Relaxed structures from a DFT study of SiClN(C(CH3)(NCH3))(CH3) adsorbed on Si-terminated MnP-type RhSi(011) (axes b < a < c)

They can include metastable forms and reference structures, such as a clean host or a free molecule. Learned potentials proposed many of the starting structures, and made any amorphous part.

A slab (C4ClH9N2Rh48Si49), relaxed in rev-vdW-DF2 with the first 48 atoms held:
113
Lattice="13.2151 0 0 -5.5688 11.9845 0 0 0 25" pbc="T T F"
Si 12.645 1.027 6
Si 5.431 1.414 6
Si 7.949 4.023 6
Si 0.735 4.41 6
Si 3.253 7.019 6
Si 9.255 7.406 6
Si -1.443 10.016 6
Si 4.559 10.403 6
Rh 10.353 0.718 6.726
Rh 1.421 2.201 6.726
Rh 5.657 3.714 6.726
Rh 9.94 5.197 6.726
Rh 0.961 6.71 6.726
Rh 5.244 8.194 6.726
Rh -3.735 9.707 6.726
Rh 0.548 11.19 6.726
Rh 3.475 0.243 6.992
Rh 7.711 1.756 6.992
Rh -1.221 3.239 6.992
Rh 3.015 4.752 6.992
Rh 7.298 6.235 6.992
Rh -1.681 7.748 6.992
Rh 2.602 9.231 6.992
Rh 6.838 10.744 6.992
Si 3.701 2.543 7.718
Si 9.702 2.93 7.718
Si -0.995 5.539 7.718
Si 5.006 5.926 7.718
Si 7.524 8.535 7.718
Si 0.31 8.922 7.718
Si 2.828 11.531 7.718
Si -4.386 11.918 7.718
Si 0.161 2.173 8.795
Si 6.162 2.559 8.795
Si 8.68 5.169 8.795
Si 1.466 5.556 8.795
Si 3.984 8.165 8.795
Si -3.23 8.552 8.795
Si -0.712 11.161 8.795
Si 5.289 11.548 8.795
Rh 6.848 0.35 9.521
Rh 11.084 1.863 9.521
Rh 2.152 3.346 9.521
Rh 6.388 4.859 9.521
Rh -2.544 6.343 9.521
Rh 1.692 7.856 9.521
Rh 5.975 9.339 9.521
Rh -3.004 10.852 9.521
Rh 4.223 1.391 9.738
Rh 8.443 2.93 9.726
Rh -0.475 4.391 9.738
Rh 3.746 5.919 9.735
Rh 8.043 7.383 9.719
Rh -0.946 8.914 9.738
Rh 3.365 10.412 9.786
Rh 7.567 11.89 9.779
Si 9.121 0.742 10.43
Si 1.943 1.081 10.483
Si 4.429 3.705 10.483
Si 10.454 4.083 10.488
Si -0.269 6.702 10.483
Si 5.761 7.073 10.473
Si 8.262 9.68 10.455
Si 1.063 10.057 10.508
Si 11.714 0.807 11.624
Si 4.745 9.378 11.644
Si 5.614 0.45 11.665
Si 0.921 3.46 11.668
Si 7.012 3.775 11.665
Si 9.436 6.457 11.656
Si 2.304 6.792 11.667
Si -2.383 9.79 11.664
Rh 7.729 1.55 12.233
Rh 7.136 6.144 12.224
Rh 3.321 0.163 12.292
Rh -1.38 3.154 12.285
Rh 3.018 4.573 12.272
Rh -1.695 7.58 12.267
Rh 2.444 9.14 12.332
Rh 6.753 10.549 12.419
Rh 0.714 1.146 12.486
Rh 5.026 2.628 12.497
Rh 9.238 4.158 12.505
Rh 0.308 5.633 12.5
Rh 4.539 7.139 12.473
Rh 8.801 8.633 12.467
Rh -0.158 10.149 12.526
Rh 4.14 11.571 12.569
Si 9.93 1.95 13.019
Si 2.713 2.342 13.036
Si -1.987 5.341 13.043
Si 5.257 4.936 13.051
Si 0.541 7.928 13.062
Si -4.134 10.917 13.055
Si 1.825 11.323 13.072
Si 6.557 8.253 13.267
Si 5.527 10.96 14.319
H 8.335 7.099 15.048
N 6.502 8.102 15.126
N 4.873 9.709 15.487
H 7.031 6.112 15.727
C 7.45 7.131 15.698
Cl 11.81 0.338 15.771
H 3.329 11.088 15.798
C 5.531 8.609 15.885
H 2.872 9.41 16.133
C 3.685 10.146 16.233
H 7.765 7.443 16.703
H 4.041 7.758 17.149
C 5.125 7.946 17.168
H 5.633 6.99 17.312
H 3.91 10.322 17.295
H 5.327 8.596 18.032

A slab (C4ClH9N2Rh48Si49), relaxed in rev-vdW-DF2 with the first 48 atoms held:
113
Lattice="13.2151 0 0 -5.5688 11.9845 0 0 0 25" pbc="T T F"
Si 12.645 1.027 6
Si 5.431 1.414 6
Si 7.949 4.023 6
Si 0.735 4.41 6
Si 3.253 7.019 6
Si 9.255 7.406 6
Si -1.443 10.016 6
Si 4.559 10.403 6
Rh 10.353 0.718 6.726
Rh 1.421 2.201 6.726
Rh 5.657 3.714 6.726
Rh 9.94 5.197 6.726
Rh 0.961 6.71 6.726
Rh 5.244 8.194 6.726
Rh -3.735 9.707 6.726
Rh 0.548 11.19 6.726
Rh 3.475 0.243 6.992
Rh 7.711 1.756 6.992
Rh -1.221 3.239 6.992
Rh 3.015 4.752 6.992
Rh 7.298 6.235 6.992
Rh -1.681 7.748 6.992
Rh 2.602 9.231 6.992
Rh 6.838 10.744 6.992
Si 3.701 2.543 7.718
Si 9.702 2.93 7.718
Si -0.995 5.539 7.718
Si 5.006 5.926 7.718
Si 7.524 8.535 7.718
Si 0.31 8.922 7.718
Si 2.828 11.531 7.718
Si -4.386 11.918 7.718
Si 0.161 2.173 8.795
Si 6.162 2.559 8.795
Si 8.68 5.169 8.795
Si 1.466 5.556 8.795
Si 3.984 8.165 8.795
Si -3.23 8.552 8.795
Si -0.712 11.161 8.795
Si 5.289 11.548 8.795
Rh 6.848 0.35 9.521
Rh 11.084 1.863 9.521
Rh 2.152 3.346 9.521
Rh 6.388 4.859 9.521
Rh -2.544 6.343 9.521
Rh 1.692 7.856 9.521
Rh 5.975 9.339 9.521
Rh -3.004 10.852 9.521
Rh 4.224 1.396 9.729
Rh 8.443 2.924 9.74
Rh -0.477 4.388 9.73
Rh 3.749 5.915 9.739
Rh 3.351 10.379 9.735
Rh 7.567 11.918 9.72
Rh 8.061 7.423 9.789
Rh -0.952 8.897 9.775
Si 8.251 9.739 10.439
Si 9.121 0.706 10.478
Si 1.942 1.081 10.473
Si 4.425 3.705 10.486
Si 10.455 4.064 10.47
Si -0.248 6.684 10.462
Si 5.754 7.065 10.512
Si 1.066 10.073 10.476
Si 9.412 6.399 11.622
Si -2.417 9.822 11.645
Si 5.602 0.464 11.664
Si 11.698 0.756 11.658
Si 0.92 3.456 11.668
Si 6.991 3.796 11.669
Si 2.319 6.783 11.659
Si 4.751 9.431 11.669
Rh 6.86 10.523 12.227
Rh 3.307 0.159 12.259
Rh 7.706 1.575 12.267
Rh -1.378 3.132 12.252
Rh 2.997 4.575 12.274
Rh 7.125 6.144 12.324
Rh 2.445 9.155 12.275
Rh -1.763 7.587 12.419
Rh 0.701 1.135 12.451
Rh 5 2.635 12.502
Rh 9.234 4.138 12.491
Rh 0.286 5.649 12.505
Rh 4.534 7.158 12.53
Rh 8.829 8.567 12.543
Rh -0.173 10.14 12.479
Rh 4.14 11.607 12.494
Si 9.938 1.921 13.038
Si 2.695 2.314 13.048
Si -1.983 5.274 13.038
Si 0.566 7.941 13.021
Si 1.825 11.33 13.032
Si 5.227 4.93 13.068
Si 6.524 8.334 13.112
Si -4.179 10.93 13.229
Si -2.958 8.205 14.309
N -4.065 11.034 15.088
H 7.253 11.905 15.082
N -2.316 9.532 15.396
H 0.876 1.013 15.682
H -0.664 8.271 15.681
C -5.045 11.953 15.688
Cl 9.842 6.795 15.84
C -3.034 10.594 15.807
H -0.331 9.98 16.01
C -1.083 9.185 16.12
H -5.294 11.643 16.712
H -1.554 11.596 16.965
C -2.611 11.303 17.06
H 2.371 0.223 17.235
H -1.276 8.989 17.185
H -2.689 10.646 17.94

A slab (C4ClH9N2Rh48Si49), relaxed in rev-vdW-DF2 with the first 48 atoms held:
113
Lattice="13.2151 0 0 -5.5688 11.9845 0 0 0 25" pbc="T T F"
Si 12.645 1.027 6
Si 5.431 1.414 6
Si 7.949 4.023 6
Si 0.735 4.41 6
Si 3.253 7.019 6
Si 9.255 7.406 6
Si -1.443 10.016 6
Si 4.559 10.403 6
Rh 10.353 0.718 6.726
Rh 1.421 2.201 6.726
Rh 5.657 3.714 6.726
Rh 9.94 5.197 6.726
Rh 0.961 6.71 6.726
Rh 5.244 8.194 6.726
Rh -3.735 9.707 6.726
Rh 0.548 11.19 6.726
Rh 3.475 0.243 6.992
Rh 7.711 1.756 6.992
Rh -1.221 3.239 6.992
Rh 3.015 4.752 6.992
Rh 7.298 6.235 6.992
Rh -1.681 7.748 6.992
Rh 2.602 9.231 6.992
Rh 6.838 10.744 6.992
Si 3.701 2.543 7.718
Si 9.702 2.93 7.718
Si -0.995 5.539 7.718
Si 5.006 5.926 7.718
Si 7.524 8.535 7.718
Si 0.31 8.922 7.718
Si 2.828 11.531 7.718
Si -4.386 11.918 7.718
Si 0.161 2.173 8.795
Si 6.162 2.559 8.795
Si 8.68 5.169 8.795
Si 1.466 5.556 8.795
Si 3.984 8.165 8.795
Si -3.23 8.552 8.795
Si -0.712 11.161 8.795
Si 5.289 11.548 8.795
Rh 6.848 0.35 9.521
Rh 11.084 1.863 9.521
Rh 2.152 3.346 9.521
Rh 6.388 4.859 9.521
Rh -2.544 6.343 9.521
Rh 1.692 7.856 9.521
Rh 5.975 9.339 9.521
Rh -3.004 10.852 9.521
Rh 4.22 1.397 9.732
Rh 8.444 2.918 9.739
Rh -0.466 4.398 9.739
Rh 3.741 5.916 9.73
Rh 8.048 7.389 9.738
Rh 3.343 10.385 9.734
Rh 7.563 11.902 9.72
Rh -0.94 8.914 9.755
Si 1.905 1.112 10.433
Si 9.127 0.707 10.489
Si 4.412 3.719 10.467
Si 10.46 4.076 10.483
Si -0.264 6.696 10.504
Si 5.75 7.072 10.484
Si 8.24 9.698 10.467
Si 1.044 10.074 10.511
Si 5.661 0.461 11.602
Si -2.392 9.738 11.625
Si 11.704 0.785 11.66
Si 0.973 3.432 11.721
Si 7.024 3.8 11.671
Si 9.449 6.441 11.662
Si 2.302 6.777 11.675
Si 4.721 9.442 11.663
Rh 3.344 0.124 12.211
Rh 7.718 1.584 12.289
Rh -1.349 3.152 12.271
Rh 3.026 4.559 12.273
Rh 7.138 6.158 12.276
Rh -1.674 7.57 12.296
Rh 2.407 9.171 12.271
Rh 6.823 10.546 12.252
Rh 5.022 2.607 12.433
Rh 0.731 1.124 12.45
Rh 9.255 4.155 12.506
Rh 0.33 5.63 12.528
Rh 4.527 7.153 12.498
Rh 8.837 8.621 12.467
Rh 4.145 11.625 12.512
Rh -0.189 10.203 12.751
Si 9.958 1.948 13.048
Si 5.234 4.92 13.048
Si 6.522 8.332 13.048
Si -1.971 5.329 13.056
Si 0.537 7.943 13.106
Si -4.192 10.919 13.089
Si 1.866 11.345 13.064
Si 2.754 2.267 13.211
Si -1.46 11.469 14.28
H 0.861 3.169 14.931
N 2.747 2.276 15.078
Cl -3.287 10.745 15.44
N 4.556 0.822 15.455
C 1.697 3.144 15.644
H 2.05 4.177 15.785
H 0.752 11.725 15.756
C 3.735 1.826 15.854
C 5.798 0.592 16.211
H 6.461 1.467 16.153
H 1.322 2.733 16.591
C 3.995 2.451 17.194
H 5.004 2.894 17.195
H 5.601 0.342 17.265
H 3.282 3.244 17.427
H 3.971 1.698 17.995

A slab (C4ClH9N2Rh48Si49), relaxed in rev-vdW-DF2 with the first 48 atoms held:
113
Lattice="13.2151 0 0 -5.5688 11.9845 0 0 0 25" pbc="T T F"
Si 12.645 1.027 6
Si 5.431 1.414 6
Si 7.949 4.023 6
Si 0.735 4.41 6
Si 3.253 7.019 6
Si 9.255 7.406 6
Si -1.443 10.016 6
Si 4.559 10.403 6
Rh 10.353 0.718 6.726
Rh 1.421 2.201 6.726
Rh 5.657 3.714 6.726
Rh 9.94 5.197 6.726
Rh 0.961 6.71 6.726
Rh 5.244 8.194 6.726
Rh -3.735 9.707 6.726
Rh 0.548 11.19 6.726
Rh 3.475 0.243 6.992
Rh 7.711 1.756 6.992
Rh -1.221 3.239 6.992
Rh 3.015 4.752 6.992
Rh 7.298 6.235 6.992
Rh -1.681 7.748 6.992
Rh 2.602 9.231 6.992
Rh 6.838 10.744 6.992
Si 3.701 2.543 7.718
Si 9.702 2.93 7.718
Si -0.995 5.539 7.718
Si 5.006 5.926 7.718
Si 7.524 8.535 7.718
Si 0.31 8.922 7.718
Si 2.828 11.531 7.718
Si -4.386 11.918 7.718
Si 0.161 2.173 8.795
Si 6.162 2.559 8.795
Si 8.68 5.169 8.795
Si 1.466 5.556 8.795
Si 3.984 8.165 8.795
Si -3.23 8.552 8.795
Si -0.712 11.161 8.795
Si 5.289 11.548 8.795
Rh 6.848 0.35 9.521
Rh 11.084 1.863 9.521
Rh 2.152 3.346 9.521
Rh 6.388 4.859 9.521
Rh -2.544 6.343 9.521
Rh 1.692 7.856 9.521
Rh 5.975 9.339 9.521
Rh -3.004 10.852 9.521
Rh 4.218 1.392 9.716
Rh 8.446 2.922 9.738
Rh -0.473 4.39 9.731
Rh 3.748 5.915 9.741
Rh 8.047 7.391 9.735
Rh -0.95 8.914 9.733
Rh 3.355 10.39 9.74
Rh 7.57 11.905 9.762
Si 9.117 0.709 10.477
Si 1.922 1.091 10.496
Si 4.428 3.696 10.482
Si 10.454 4.084 10.493
Si -0.27 6.704 10.476
Si 5.756 7.078 10.478
Si 8.263 9.7 10.481
Si 1.061 10.07 10.477
Si 5.618 0.462 11.648
Si 11.714 0.838 11.594
Si 0.921 3.417 11.678
Si 7.013 3.778 11.671
Si 9.44 6.462 11.665
Si 2.314 6.779 11.665
Si 4.75 9.448 11.654
Si -2.408 9.797 11.663
Rh 3.31 0.185 12.217
Rh 7.72 1.565 12.273
Rh -1.363 3.177 12.277
Rh 2.999 4.548 12.268
Rh 7.14 6.153 12.264
Rh -1.691 7.584 12.266
Rh 2.448 9.161 12.275
Rh 6.773 10.583 12.386
Rh 5.009 2.628 12.503
Rh 9.24 4.164 12.514
Rh 0.317 5.631 12.483
Rh 4.54 7.15 12.498
Rh 8.817 8.652 12.484
Rh -0.162 10.157 12.492
Rh 4.172 11.636 12.508
Rh 0.675 1.086 12.696
Si 5.233 4.932 13.033
Si 0.545 7.938 13.027
Si 1.847 11.333 13.043
Si 9.94 1.966 13.061
Si 2.701 2.309 13.1
Si -1.983 5.348 13.052
Si 6.533 8.308 13.073
Si -4.009 10.915 13.29
Si 12.404 0.018 14.227
H -1.688 10.587 14.685
N -3.736 10.66 15.109
Cl 10.998 1.257 15.426
C -2.357 10.377 15.533
N 7.242 10.941 15.681
H -2.23 9.322 15.819
H 5.207 10.442 15.811
C -4.728 10.54 15.993
C 6.105 10.389 16.44
H -2.057 11.035 16.363
H 6.278 9.332 16.68
H 8.877 8.825 17.223
C -4.458 9.917 17.331
H 5.91 10.957 17.363
H -3.521 10.302 17.751
H 7.953 10.113 18.045
